Relaxed structures from a DFT study of CCHCC adsorbed on Si-terminated PtSi(011) (axes b < a < c)

They can include metastable forms and reference structures, such as a clean host or a free molecule. Learned potentials proposed many of the starting structures, and made any amorphous part.

A slab (C4HPt48Si48), relaxed in rev-vdW-DF2 with the first 48 atoms held:
101
Lattice="13.2958 0 0 -5.9615 11.8844 0 0 0 25" pbc="T T F"
Si 6.135 1.099 6
Si 12.101 1.52 6
Si 1.321 4.07 6
Si 7.286 4.491 6
Si -3.494 7.041 6
Si 2.472 7.462 6
Si 4.988 10.012 6
Si -2.342 10.433 6
Pt 3.877 0.831 6.859
Pt 8.06 2.352 6.859
Pt -0.938 3.802 6.859
Pt 3.245 5.323 6.859
Pt 7.544 6.773 6.859
Pt -1.569 8.294 6.859
Pt 2.729 9.744 6.859
Pt 6.912 11.265 6.859
Pt 10.164 0.376 7.21
Pt 1.167 1.826 7.21
Pt 5.35 3.347 7.21
Pt 9.648 4.797 7.21
Pt 0.535 6.318 7.21
Pt 4.834 7.768 7.21
Pt -4.279 9.289 7.21
Pt 0.019 10.739 7.21
Si 7.906 0.108 8.069
Si 10.422 2.658 8.069
Si 3.091 3.079 8.069
Si 5.607 5.629 8.069
Si -1.723 6.051 8.069
Si 0.793 8.601 8.069
Si 6.758 9.022 8.069
Si -4.021 11.572 8.069
Si 4.608 0.151 9.099
Si 7.124 2.701 9.099
Si -0.206 3.122 9.099
Si 2.31 5.672 9.099
Si 8.275 6.093 9.099
Si -2.505 8.643 9.099
Si 3.461 9.065 9.099
Si 5.977 11.615 9.099
Pt 0.567 0.984 9.958
Pt 4.866 2.433 9.958
Pt 9.049 3.955 9.958
Pt 0.051 5.405 9.958
Pt 4.234 6.926 9.958
Pt 8.533 8.376 9.958
Pt -0.58 9.897 9.958
Pt 3.719 11.347 9.958
Pt 1.534 7.888 10.229
Pt 6.944 0.495 10.289
Pt 11.168 1.97 10.272
Pt 2.145 3.447 10.265
Pt 6.361 4.927 10.277
Pt -2.675 6.419 10.258
Pt 5.803 9.37 10.34
Pt -3.27 10.88 10.255
Si 1.681 10.214 11.037
Si 2.854 1.299 11.118
Si 8.931 1.662 11.14
Si -1.958 4.277 11.116
Si 4.132 4.603 11.124
Si 6.558 7.226 11.106
Si -0.687 7.582 11.12
Si 7.805 10.553 11.145
Si -0.411 1.236 12.293
Si 5.556 1.652 12.295
Si 8.066 4.199 12.272
Si 0.745 4.624 12.29
Si 3.236 7.181 12.252
Si 9.221 7.601 12.289
Si -1.562 10.15 12.295
Si 4.396 10.59 12.255
Pt 1.578 2.458 13.034
Pt 10.052 5.409 13.033
Pt 0.921 6.916 13.035
Pt -3.891 9.913 13.042
Pt 10.537 0.994 13.051
Pt 5.744 3.921 13.116
Pt 5.175 8.455 13.089
Pt 2.365 9.372 13.077
Pt 0.39 11.367 13.127
Pt 3.598 0.439 13.203
Pt -1.215 3.397 13.193
Pt 3.086 4.912 13.241
Pt 7.274 6.368 13.188
Pt -1.776 7.845 13.206
Pt 6.713 10.851 13.232
Pt 7.869 1.952 13.277
Si 0.133 9.096 14.147
Si 2.665 11.662 14.1
Si 1.33 0.196 14.187
Si 3.819 2.706 14.182
Si 9.809 3.189 14.161
Si -0.982 5.689 14.181
Si 5.069 6.077 14.181
Si 7.498 8.657 14.165
C 4.698 7.645 15.024
C 3.268 10.721 15.536
C 3.723 9.636 15.922
C 4.159 8.308 16.077
H 3.976 7.786 17.024

A slab (C4HPt48Si48), relaxed in rev-vdW-DF2 with the first 48 atoms held:
101
Lattice="13.2958 0 0 -5.9615 11.8844 0 0 0 25" pbc="T T F"
Si 6.135 1.099 6
Si 12.101 1.52 6
Si 1.321 4.07 6
Si 7.286 4.491 6
Si -3.494 7.041 6
Si 2.472 7.462 6
Si 4.988 10.012 6
Si -2.342 10.433 6
Pt 3.877 0.831 6.859
Pt 8.06 2.352 6.859
Pt -0.938 3.802 6.859
Pt 3.245 5.323 6.859
Pt 7.544 6.773 6.859
Pt -1.569 8.294 6.859
Pt 2.729 9.744 6.859
Pt 6.912 11.265 6.859
Pt 10.164 0.376 7.21
Pt 1.167 1.826 7.21
Pt 5.35 3.347 7.21
Pt 9.648 4.797 7.21
Pt 0.535 6.318 7.21
Pt 4.834 7.768 7.21
Pt -4.279 9.289 7.21
Pt 0.019 10.739 7.21
Si 7.906 0.108 8.069
Si 10.422 2.658 8.069
Si 3.091 3.079 8.069
Si 5.607 5.629 8.069
Si -1.723 6.051 8.069
Si 0.793 8.601 8.069
Si 6.758 9.022 8.069
Si -4.021 11.572 8.069
Si 4.608 0.151 9.099
Si 7.124 2.701 9.099
Si -0.206 3.122 9.099
Si 2.31 5.672 9.099
Si 8.275 6.093 9.099
Si -2.505 8.643 9.099
Si 3.461 9.065 9.099
Si 5.977 11.615 9.099
Pt 0.567 0.984 9.958
Pt 4.866 2.433 9.958
Pt 9.049 3.955 9.958
Pt 0.051 5.405 9.958
Pt 4.234 6.926 9.958
Pt 8.533 8.376 9.958
Pt -0.58 9.897 9.958
Pt 3.719 11.347 9.958
Pt 1.523 7.881 10.238
Pt 5.844 9.418 10.21
Pt -3.282 10.886 10.228
Pt 6.946 0.488 10.29
Pt 11.163 1.967 10.277
Pt 2.139 3.442 10.273
Pt 6.354 4.923 10.274
Pt -2.685 6.417 10.251
Si 2.852 1.291 11.115
Si -1.968 4.279 11.117
Si 6.637 7.209 11.082
Si -0.708 7.574 11.113
Si 1.69 10.208 11.053
Si 8.926 1.663 11.151
Si 4.125 4.598 11.157
Si 7.81 10.531 11.198
Si 4.372 10.571 12.24
Si -0.453 1.129 12.321
Si 5.567 1.681 12.297
Si 8.022 4.21 12.298
Si 0.719 4.573 12.294
Si 3.11 7.117 12.252
Si -1.517 10.162 12.282
Si 9.145 7.649 12.446
Pt 5.104 8.317 12.631
Pt 1.528 2.38 13.042
Pt 10.023 5.412 13.02
Pt -3.79 9.95 12.957
Pt 10.515 0.944 13.073
Pt 5.701 3.958 13.125
Pt 0.854 6.876 13.054
Pt 2.342 9.342 13.103
Pt 3.636 0.49 13.212
Pt -1.244 3.35 13.18
Pt -1.787 7.838 13.202
Pt 0.392 11.379 13.151
Pt 7.859 1.946 13.287
Pt 3.027 4.889 13.282
Pt 7.254 6.4 13.257
Pt 6.718 10.688 13.312
Si 1.336 0.057 14.086
Si 9.791 3.178 14.147
Si 0.102 9.101 14.146
Si 2.671 11.624 14.133
Si 3.813 2.731 14.184
Si -1.039 5.65 14.175
Si 5.01 6.197 14.178
Si 6.538 8.442 14.571
C 5.004 7.631 15.407
C 3.205 10.574 15.52
C 3.599 9.483 15.981
C 3.936 8.136 16.123
H 3.166 7.469 16.532

A slab (C4HPt48Si48), relaxed in rev-vdW-DF2 with the first 48 atoms held:
101
Lattice="13.2958 0 0 -5.9615 11.8844 0 0 0 25" pbc="T T F"
Si 6.135 1.099 6
Si 12.101 1.52 6
Si 1.321 4.07 6
Si 7.286 4.491 6
Si -3.494 7.041 6
Si 2.472 7.462 6
Si 4.988 10.012 6
Si -2.342 10.433 6
Pt 3.877 0.831 6.859
Pt 8.06 2.352 6.859
Pt -0.938 3.802 6.859
Pt 3.245 5.323 6.859
Pt 7.544 6.773 6.859
Pt -1.569 8.294 6.859
Pt 2.729 9.744 6.859
Pt 6.912 11.265 6.859
Pt 10.164 0.376 7.21
Pt 1.167 1.826 7.21
Pt 5.35 3.347 7.21
Pt 9.648 4.797 7.21
Pt 0.535 6.318 7.21
Pt 4.834 7.768 7.21
Pt -4.279 9.289 7.21
Pt 0.019 10.739 7.21
Si 7.906 0.108 8.069
Si 10.422 2.658 8.069
Si 3.091 3.079 8.069
Si 5.607 5.629 8.069
Si -1.723 6.051 8.069
Si 0.793 8.601 8.069
Si 6.758 9.022 8.069
Si -4.021 11.572 8.069
Si 4.608 0.151 9.099
Si 7.124 2.701 9.099
Si -0.206 3.122 9.099
Si 2.31 5.672 9.099
Si 8.275 6.093 9.099
Si -2.505 8.643 9.099
Si 3.461 9.065 9.099
Si 5.977 11.615 9.099
Pt 0.567 0.984 9.958
Pt 4.866 2.433 9.958
Pt 9.049 3.955 9.958
Pt 0.051 5.405 9.958
Pt 4.234 6.926 9.958
Pt 8.533 8.376 9.958
Pt -0.58 9.897 9.958
Pt 3.719 11.347 9.958
Pt 6.942 0.473 10.248
Pt 11.186 1.965 10.284
Pt 2.144 3.449 10.262
Pt 6.353 4.942 10.274
Pt -2.682 6.411 10.254
Pt 1.533 7.909 10.251
Pt 5.806 9.375 10.298
Pt -3.273 10.884 10.263
Si 2.844 1.302 11.118
Si 8.944 1.628 11.079
Si -1.951 4.274 11.12
Si -0.703 7.592 11.117
Si 1.685 10.22 11.113
Si 7.792 10.557 11.126
Si 4.129 4.616 11.155
Si 6.527 7.231 11.162
Si 8.051 4.198 12.238
Si 3.183 7.203 12.232
Si -0.466 1.25 12.284
Si 5.504 1.681 12.295
Si 0.704 4.646 12.285
Si 9.177 7.596 12.289
Si -1.612 10.162 12.297
Si 4.353 10.576 12.294
Pt 1.51 2.46 13.017
Pt 10.036 5.399 13.012
Pt 0.876 6.952 13.038
Pt -3.94 9.921 13.044
Pt 0.361 11.369 13.028
Pt 10.512 0.991 13.123
Pt 7.837 1.893 13.136
Pt 5.748 3.955 13.098
Pt 5.167 8.365 13.092
Pt 3.548 0.46 13.214
Pt -1.229 3.427 13.241
Pt 3.015 4.921 13.247
Pt -1.821 7.86 13.195
Pt 2.386 9.364 13.201
Pt 6.65 10.856 13.191
Pt 7.288 6.374 13.271
Si 3.787 2.761 14.138
Si 9.802 3.146 14.106
Si 7.446 8.695 14.115
Si 1.272 0.208 14.192
Si -1.005 5.719 14.152
Si 0.109 9.117 14.178
Si 2.638 11.636 14.152
Si 4.71 6.301 14.315
C 6.17 5.408 14.941
C 8.955 3.579 15.634
C 7.939 4.189 15.991
C 6.754 4.921 16.087
H 6.291 5.096 17.065

A slab (C4HPt48Si48), relaxed in rev-vdW-DF2 with the first 48 atoms held:
101
Lattice="13.2958 0 0 -5.9615 11.8844 0 0 0 25" pbc="T T F"
Si 6.135 1.099 6
Si 12.101 1.52 6
Si 1.321 4.07 6
Si 7.286 4.491 6
Si -3.494 7.041 6
Si 2.472 7.462 6
Si 4.988 10.012 6
Si -2.342 10.433 6
Pt 3.877 0.831 6.859
Pt 8.06 2.352 6.859
Pt -0.938 3.802 6.859
Pt 3.245 5.323 6.859
Pt 7.544 6.773 6.859
Pt -1.569 8.294 6.859
Pt 2.729 9.744 6.859
Pt 6.912 11.265 6.859
Pt 10.164 0.376 7.21
Pt 1.167 1.826 7.21
Pt 5.35 3.347 7.21
Pt 9.648 4.797 7.21
Pt 0.535 6.318 7.21
Pt 4.834 7.768 7.21
Pt -4.279 9.289 7.21
Pt 0.019 10.739 7.21
Si 7.906 0.108 8.069
Si 10.422 2.658 8.069
Si 3.091 3.079 8.069
Si 5.607 5.629 8.069
Si -1.723 6.051 8.069
Si 0.793 8.601 8.069
Si 6.758 9.022 8.069
Si -4.021 11.572 8.069
Si 4.608 0.151 9.099
Si 7.124 2.701 9.099
Si -0.206 3.122 9.099
Si 2.31 5.672 9.099
Si 8.275 6.093 9.099
Si -2.505 8.643 9.099
Si 3.461 9.065 9.099
Si 5.977 11.615 9.099
Pt 0.567 0.984 9.958
Pt 4.866 2.433 9.958
Pt 9.049 3.955 9.958
Pt 0.051 5.405 9.958
Pt 4.234 6.926 9.958
Pt 8.533 8.376 9.958
Pt -0.58 9.897 9.958
Pt 3.719 11.347 9.958
Pt 6.962 0.473 10.226
Pt 11.179 1.966 10.258
Pt 2.134 3.458 10.273
Pt 6.351 4.938 10.285
Pt -2.679 6.414 10.264
Pt 1.552 7.901 10.289
Pt 5.801 9.382 10.254
Pt -3.273 10.893 10.27
Si 2.84 1.316 11.129
Si 8.943 1.645 11.114
Si -1.97 4.27 11.115
Si 4.116 4.622 11.144
Si 6.5 7.245 11.126
Si -0.68 7.565 11.111
Si 1.734 10.205 11.104
Si 7.784 10.553 11.121
Si -0.424 1.239 12.295
Si 5.51 1.635 12.256
Si 8.013 4.194 12.291
Si 0.712 4.643 12.294
Si 3.205 7.183 12.291
Si 9.177 7.572 12.277
Si -1.587 10.118 12.278
Si 4.387 10.569 12.298
Pt 0.451 11.336 12.901
Pt 10.533 0.998 13.038
Pt 10.006 5.399 13.026
Pt 5.2 8.381 13.04
Pt -3.929 9.859 13.037
Pt 1.555 2.458 13.062
Pt 5.665 3.907 13.108
Pt 3.576 0.348 13.211
Pt 7.826 1.914 13.194
Pt -1.244 3.406 13.195
Pt 7.213 6.344 13.2
Pt 0.884 6.919 13.171
Pt -1.791 7.832 13.188
Pt 2.442 9.35 13.236
Pt 6.69 10.826 13.202
Pt 3.023 4.937 13.256
Si 0.152 9.121 14.114
Si 2.664 11.646 14.136
Si 1.29 0.199 14.167
Si 3.743 2.755 14.196
Si 9.769 3.153 14.164
Si -1.03 5.673 14.175
Si 4.955 6.154 14.182
Si 7.468 8.65 14.159
C 4.121 1.228 15.122
C -0.439 10.025 15.579
C -0.866 11.112 15.991
C 4.705 0.572 16.154
H 4.965 1.098 17.082
